Relaxed structures from a DFT study of the reaction SiCl2(g) + Cl* → SiCl3* (insertion in a surface bond) at a surface Ge atom next to Si on Cl-covered Si(001)-2×1

They can include metastable forms and reference structures, such as a clean host or a free molecule. Learned potentials proposed many of the starting structures, and made any amorphous part.

A slab (Cl18GeH32Si112), relaxed in r2SCAN+rVV10 with the first 64 atoms held:
163
Lattice="15.3748 0 0 0 15.3748 0 0 0 27.5" pbc="T T F"
H 1.922 0.789 6
H 5.766 0.789 6
H 9.609 0.789 6
H 13.453 0.789 6
H 1.922 3.055 6
H 5.766 3.055 6
H 9.609 3.055 6
H 13.453 3.055 6
H 1.922 4.633 6
H 5.766 4.633 6
H 9.609 4.633 6
H 13.453 4.633 6
H 1.922 6.899 6
H 5.766 6.899 6
H 9.609 6.899 6
H 13.453 6.899 6
H 1.922 8.476 6
H 5.766 8.476 6
H 9.609 8.476 6
H 13.453 8.476 6
H 1.922 10.742 6
H 5.766 10.742 6
H 9.609 10.742 6
H 13.453 10.742 6
H 1.922 12.32 6
H 5.766 12.32 6
H 9.609 12.32 6
H 13.453 12.32 6
H 1.922 14.586 6
H 5.766 14.586 6
H 9.609 14.586 6
H 13.453 14.586 6
Si 1.922 1.922 6.968
Si 5.766 1.922 6.968
Si 9.609 1.922 6.968
Si 13.453 1.922 6.968
Si 1.922 5.766 6.968
Si 5.766 5.766 6.968
Si 9.609 5.766 6.968
Si 13.453 5.766 6.968
Si 1.922 9.609 6.968
Si 5.766 9.609 6.968
Si 9.609 9.609 6.968
Si 13.453 9.609 6.968
Si 1.922 13.453 6.968
Si 5.766 13.453 6.968
Si 9.609 13.453 6.968
Si 13.453 13.453 6.968
Si 0 1.922 8.327
Si 3.844 1.922 8.327
Si 7.687 1.922 8.327
Si 11.531 1.922 8.327
Si 0 5.766 8.327
Si 3.844 5.766 8.327
Si 7.687 5.766 8.327
Si 11.531 5.766 8.327
Si 0 9.609 8.327
Si 3.844 9.609 8.327
Si 7.687 9.609 8.327
Si 11.531 9.609 8.327
Si 0 13.453 8.327
Si 3.844 13.453 8.327
Si 7.687 13.453 8.327
Si 11.531 13.453 8.327
Si 3.874 0 9.684
Si 7.657 0 9.685
Si 11.563 0 9.684
Si 15.344 0 9.685
Si 3.872 3.843 9.683
Si 7.658 3.844 9.685
Si 11.564 3.843 9.683
Si 15.345 3.844 9.684
Si 3.873 7.687 9.685
Si 7.656 7.687 9.685
Si 11.56 7.687 9.686
Si 15.343 7.687 9.685
Si 3.873 11.532 9.683
Si 7.657 11.531 9.684
Si 11.564 11.532 9.682
Si 15.346 11.531 9.684
Si 1.922 0 10.965
Si 9.61 0 10.964
Si 1.922 3.844 10.965
Si 9.613 3.842 10.963
Si 1.921 7.687 10.966
Si 9.607 7.687 10.968
Si 1.922 11.531 10.966
Si 9.612 11.535 10.961
Si 5.764 -0.001 11.119
Si 13.453 0.001 11.12
Si 5.763 3.84 11.116
Si 13.454 3.842 11.118
Si 5.765 7.687 11.12
Si 13.452 7.687 11.121
Si 5.763 11.535 11.116
Si 13.455 11.533 11.118
Si 1.922 1.922 12.288
Si 9.611 1.921 12.287
Si 1.92 5.765 12.288
Si 9.611 5.762 12.289
Si 1.921 9.609 12.288
Si 9.61 9.615 12.284
Si 1.922 13.453 12.288
Si 9.61 13.454 12.288
Si 5.763 1.92 12.516
Si 13.453 1.922 12.518
Si 5.755 5.761 12.511
Si 13.454 5.762 12.516
Si 5.755 9.613 12.512
Si 13.455 9.612 12.514
Si 5.764 13.453 12.517
Si 13.454 13.453 12.517
Si 0.093 1.922 13.769
Si 3.75 1.922 13.771
Si 7.78 1.913 13.763
Si 11.438 1.922 13.77
Si 7.77 5.72 13.752
Si 0.092 5.764 13.77
Si 3.747 5.764 13.772
Si 11.442 5.756 13.773
Si 0.092 9.609 13.769
Si 3.747 9.609 13.772
Si 11.441 9.619 13.766
Si 7.771 9.653 13.751
Si 0.093 13.452 13.769
Si 3.75 13.453 13.77
Si 7.779 13.458 13.768
Si 11.439 13.454 13.769
Si 0.712 0 14.983
Si 3.131 0 14.984
Si 8.4 -0.001 14.982
Si 10.819 0 14.983
Si 0.711 3.843 14.985
Si 3.131 3.843 14.988
Si 8.394 3.823 14.987
Si 10.815 3.838 14.992
Si 0.711 7.687 14.982
Si 3.13 7.686 14.987
Ge 8.421 7.686 14.951
Si 10.88 7.69 14.992
Si 0.711 11.531 14.984
Si 3.131 11.532 14.986
Si 8.4 11.547 14.991
Si 10.819 11.536 14.988
Cl 0.006 0 16.915
Cl 3.836 0.002 16.917
Cl 7.694 0.001 16.914
Cl 11.523 0 16.916
Cl 0.002 3.843 16.917
Cl 3.835 3.848 16.92
Cl 7.66 3.836 16.907
Cl 11.517 3.842 16.924
Cl 0.01 7.687 16.916
Cl 3.826 7.683 16.92
Cl 11.585 7.716 16.919
Cl 0.004 11.53 16.916
Cl 3.836 11.53 16.918
Cl 7.698 11.529 16.921
Cl 11.519 11.529 16.921
Cl 7.588 7.726 16.978
Si 8.99 6.404 19.226
Cl 7.08 5.974 19.983
Cl 9.348 8.281 20.084
